Relaxed structures: Fd-3m YIr2(110) on Fm-3m CoSi2(110)

1 cell of YIr2(110) on 2 of CoSi2(110), with [1-10] along [001]; the film is strained by −0.1% and −0.1% in the plane and +0.2% along its normal. The learned potential PET-MAD placed the film on the substrate, for up to three pairs of terminations. DFT then relaxed up to 6 Å on each side of the interface, with the rest of the substrate held and the rest of the film rigid, and the same atoms of each slab alone.

The interface (14 Co, 20 Ir, 28 Si and 10 Y atoms), relaxed in r2SCAN+rVV10:
72
Lattice="0 5.3079 0 -7.5065 0 0 0 0 38.4" pbc="T T F"
Co -3.758 0.003 7.083
Co -0.004 0.003 7.083
Si -5.633 4.032 7.147
Si -1.88 4.032 7.147
Si -5.633 1.279 7.152
Si -1.879 1.279 7.152
Si -3.753 1.322 8.926
Si 0 1.322 8.926
Si -3.753 3.993 8.926
Si 0 3.993 8.926
Co -5.631 2.656 8.953
Co -1.877 2.656 8.953
Co -3.755 0.001 10.794
Co -0.002 0.001 10.794
Si -5.63 1.327 10.827
Si -1.877 1.327 10.827
Si -5.63 3.986 10.828
Si -1.877 3.986 10.828
Si -3.753 1.327 12.677
Si 0 1.327 12.677
Co -5.63 2.654 12.677
Co -1.877 2.654 12.677
Si -3.753 3.981 12.677
Si 0 3.981 12.677
Si -1.87 1.312 14.535
Si -5.641 1.389 14.51
Si -5.641 3.919 14.51
Si -1.87 3.996 14.535
Co -3.817 0 14.589
Co -7.47 0 14.664
Si -3.665 1.369 16.382
Co -1.818 2.654 16.408
Si -3.665 3.939 16.381
Co -5.676 0 16.532
Si -0.036 1.36 16.506
Co -5.631 2.654 16.528
Si -0.036 3.948 16.506
Co -3.754 0 18.177
Si -1.903 1.314 18.263
Si -1.902 3.994 18.263
Si -5.506 1.435 18.475
Si -5.506 3.873 18.476
Ir -7.457 0 18.844
Ir -3.386 2.655 19.567
Y -0.544 2.654 20.68
Ir -5.453 1.301 20.818
Ir -5.454 4.005 20.82
Y -2.643 0 20.884
Ir -7.3 0 22.168
Ir -3.657 2.653 22.227
Ir -1.695 1.342 23.432
Ir -1.695 3.965 23.431
Y -4.529 0 23.498
Y -6.406 2.654 23.458
Ir -7.348 0 24.799
Ir -3.595 2.654 24.799
Y -2.656 0 26.13
Ir -5.471 1.327 26.13
Y -0.78 2.654 26.13
Ir -5.471 3.981 26.13
Ir -3.583 2.651 27.486
Ir -7.356 5.306 27.486
Y -6.399 2.651 28.71
Y -4.543 5.306 28.71
Ir -1.717 1.325 28.781
Ir -1.714 3.979 28.784
Ir -3.508 2.653 30.217
Ir -7.424 5.304 30.218
Ir -5.469 1.326 31.186
Ir -5.467 3.979 31.189
Y -2.81 0.003 31.359
Y -0.622 2.655 31.362

The strained slab of Fd-3m YIr2(110) alone (20 Ir and 10 Y atoms), relaxed in r2SCAN+rVV10:
30
Lattice="0 5.3079 0 -7.5065 0 0 0 0 25.6" pbc="T T F"
Ir -3.795 2.645 6.936
Ir -0.239 5.301 6.936
Y -0.994 2.647 7.888
Y -3.043 5.301 7.89
Ir -5.772 1.319 8.133
Ir -5.769 3.974 8.131
Ir -3.868 2.647 9.47
Ir -0.167 5.299 9.469
Ir -2.016 1.321 10.75
Y -6.715 2.648 10.707
Ir -2.018 3.974 10.749
Y -4.827 5.302 10.707
Ir -3.895 2.648 12.106
Ir -0.142 5.302 12.106
Ir -5.772 1.321 13.437
Y -1.08 2.648 13.437
Ir -5.772 3.975 13.437
Y -2.957 5.302 13.437
Ir -3.884 2.645 14.793
Ir -0.15 5.3 14.793
Y -6.7 2.645 16.017
Y -4.843 5.3 16.017
Ir -2.018 1.319 16.088
Ir -2.014 3.973 16.091
Ir -3.809 2.647 17.524
Ir -0.218 5.298 17.525
Ir -5.77 1.32 18.493
Ir -5.768 3.973 18.497
Y -0.922 2.649 18.669
Y -3.111 5.305 18.666

The interface (14 Co, 20 Ir, 28 Si and 10 Y atoms), relaxed in r2SCAN+rVV10:
72
Lattice="0 5.3079 0 -7.5065 0 0 0 0 38.4" pbc="T T F"
Co -3.758 0.003 6.596
Co -0.004 0.003 6.596
Si -5.633 1.279 6.665
Si -1.879 1.279 6.665
Si -5.633 4.032 6.66
Si -1.88 4.032 6.66
Si -3.753 1.322 8.439
Si 0 1.322 8.439
Si -3.753 3.993 8.44
Si 0 3.993 8.44
Co -5.631 2.656 8.466
Co -1.877 2.656 8.466
Co -3.755 0.001 10.307
Co -0.002 0.001 10.307
Si -5.63 1.327 10.34
Si -1.877 1.327 10.34
Si -5.63 3.986 10.341
Si -1.877 3.986 10.341
Si -3.753 1.327 12.191
Si 0 1.327 12.191
Co -5.63 2.654 12.191
Co -1.877 2.654 12.191
Si -3.753 3.981 12.191
Si 0 3.981 12.191
Si -5.635 1.319 14.041
Si -5.635 3.988 14.042
Co -3.751 0 14.052
Co -0.017 0 14.108
Si -1.881 1.336 14.065
Si -1.881 3.972 14.065
Si -3.77 1.308 15.884
Co -5.652 2.653 15.928
Si -3.77 3.999 15.883
Si -7.478 1.306 15.963
Co -1.916 2.653 16.026
Si -7.478 4.001 15.963
Si -1.705 1.181 17.701
Si -5.568 1.315 17.703
Si -5.568 3.991 17.704
Si -1.705 4.125 17.701
Co -3.731 5.307 17.788
Co -7.37 5.307 18.148
Ir -3.173 2.653 18.677
Ir -5.223 1.31 20.027
Y -0.35 2.652 19.985
Ir -5.223 3.994 20.028
Y -2.419 5.306 20.256
Ir -3.42 2.652 21.422
Ir -7.008 5.306 21.414
Ir -1.447 1.346 22.693
Y -6.156 2.652 22.732
Ir -1.448 3.959 22.693
Y -4.291 5.307 22.789
Ir -3.373 2.653 24.024
Ir -7.097 5.306 24.052
Ir -5.224 1.325 25.389
Y -0.532 2.652 25.389
Ir -5.224 3.979 25.389
Y -2.409 5.306 25.389
Ir -3.335 2.649 26.688
Ir -7.107 5.305 26.747
Y -6.189 2.649 28.024
Y -4.282 5.304 28.026
Ir -1.476 1.312 28.07
Ir -1.472 3.988 28.074
Ir -3.347 2.651 29.294
Ir -7.171 5.3 29.518
Ir -5.224 1.318 30.53
Ir -5.228 3.973 30.533
Y -0.464 2.646 30.756
Y -2.588 5.299 30.867
Ir -3.198 2.645 31.834

The strained slab of Fd-3m YIr2(110) alone (20 Ir and 10 Y atoms), relaxed in r2SCAN+rVV10:
30
Lattice="0 5.3079 0 -7.5065 0 0 0 0 25.92" pbc="T T F"
Ir -3.195 2.653 6.509
Y -2.625 5.307 7.477
Y -0.508 2.653 7.645
Ir -5.238 1.331 7.796
Ir -5.238 3.975 7.796
Ir -7.155 5.307 8.897
Ir -3.368 2.653 9.051
Y -4.294 0 10.313
Ir -1.5 1.316 10.292
Y -6.186 2.654 10.309
Ir -1.501 3.991 10.291
Ir -7.102 0 11.598
Ir -3.385 2.654 11.634
Y -2.429 0 12.965
Ir -5.244 1.327 12.965
Y -0.553 2.654 12.965
Ir -5.244 3.981 12.965
Ir -3.356 2.651 14.264
Ir -7.128 5.306 14.324
Ir -1.496 1.314 15.646
Y -6.209 2.651 15.601
Y -4.302 5.306 15.603
Ir -1.493 3.99 15.651
Ir -3.368 2.652 16.871
Ir -7.192 5.302 17.094
Ir -5.244 1.32 18.107
Ir -5.249 3.975 18.109
Y -0.485 2.647 18.332
Y -2.609 5.301 18.444
Ir -3.219 2.647 19.41

The interface (14 Co, 20 Ir, 28 Si and 10 Y atoms), relaxed in r2SCAN+rVV10:
72
Lattice="0 5.3079 0 -7.5065 0 0 0 0 38.4" pbc="T T F"
Co -3.758 0.003 6.61
Co -0.004 0.003 6.61
Si -5.633 1.279 6.679
Si -1.879 1.279 6.679
Si -5.633 4.032 6.674
Si -1.88 4.032 6.674
Si -3.753 1.322 8.453
Si 0 1.322 8.453
Co -5.631 2.656 8.479
Co -1.877 2.656 8.479
Si -3.753 3.993 8.453
Si 0 3.993 8.453
Co -3.755 0.001 10.32
Co -0.002 0.001 10.32
Si -5.63 1.327 10.353
Si -1.877 1.327 10.353
Si -5.63 3.986 10.355
Si -1.877 3.986 10.355
Si -3.753 1.327 12.204
Si 0 1.327 12.204
Co -5.63 2.654 12.204
Co -1.877 2.654 12.204
Si -3.753 3.981 12.204
Si 0 3.981 12.204
Co -3.757 0 14.089
Co -0.004 0 14.101
Si -5.635 1.32 14.059
Si -1.879 1.324 14.074
Si -5.636 3.988 14.059
Si -1.879 3.984 14.075
Si -3.772 1.317 15.939
Co -5.646 2.654 15.933
Si -3.772 3.99 15.938
Si -0.005 1.29 15.982
Co -1.873 2.654 15.973
Si -0.005 4.017 15.982
Si -5.657 1.345 17.74
Si -1.91 1.289 17.708
Si -5.657 3.961 17.741
Si -1.91 4.018 17.708
Co -3.786 -0.001 17.849
Co -0.055 5.307 18.056
Y -7.387 2.653 19.919
Ir -2.538 1.315 19.965
Ir -2.539 3.992 19.965
Y -5.288 5.307 20.204
Ir -4.291 2.653 21.343
Ir -0.748 5.307 21.316
Ir -6.306 1.357 22.583
Ir -6.306 3.95 22.584
Y -1.572 2.653 22.705
Y -3.458 5.307 22.752
Ir -0.649 5.307 23.946
Ir -4.392 2.653 23.961
Ir -2.517 1.326 25.318
Y -7.208 2.653 25.318
Ir -2.517 3.98 25.318
Y -5.332 5.307 25.318
Ir -4.393 2.653 26.65
Ir -0.64 5.307 26.65
Ir -6.267 1.326 28.024
Y -1.576 2.653 28.032
Ir -6.27 3.98 28.023
Y -3.46 5.306 28.032
Ir -0.625 0.001 29.291
Ir -4.41 2.65 29.299
Ir -2.519 1.32 30.629
Ir -2.509 3.976 30.624
Y -7.301 2.646 30.864
Y -5.241 5.302 30.862
Ir -4.493 2.651 31.828
Ir -0.519 5.298 31.824

The strained slab of Fd-3m YIr2(110) alone (20 Ir and 10 Y atoms), relaxed in r2SCAN+rVV10:
30
Lattice="0 5.3079 0 -7.5065 0 0 0 0 25.6" pbc="T T F"
Y -5.235 0.003 6.959
Ir -2.566 1.33 7.037
Y -7.403 2.657 6.959
Ir -2.566 3.983 7.037
Ir -0.652 0.003 8.109
Ir -4.48 2.656 8.11
Ir -6.319 1.33 9.49
Ir -6.319 3.984 9.49
Y -3.487 0.003 9.571
Y -1.645 2.657 9.57
Ir -0.725 0.003 10.77
Ir -4.409 2.657 10.771
Y -5.381 0.003 12.16
Ir -2.567 1.329 12.16
Y -7.258 2.656 12.16
Ir -2.567 3.983 12.16
Ir -0.69 0.003 13.492
Ir -4.443 2.656 13.492
Y -3.51 0.002 14.873
Ir -6.317 1.329 14.866
Y -1.626 2.656 14.874
Ir -6.32 3.983 14.864
Ir -0.675 0.004 16.133
Ir -4.46 2.654 16.14
Ir -2.569 1.324 17.471
Ir -2.558 3.98 17.466
Y -7.351 2.65 17.705
Y -5.29 5.305 17.704
Ir -4.543 2.655 18.67
Ir -0.569 5.301 18.666
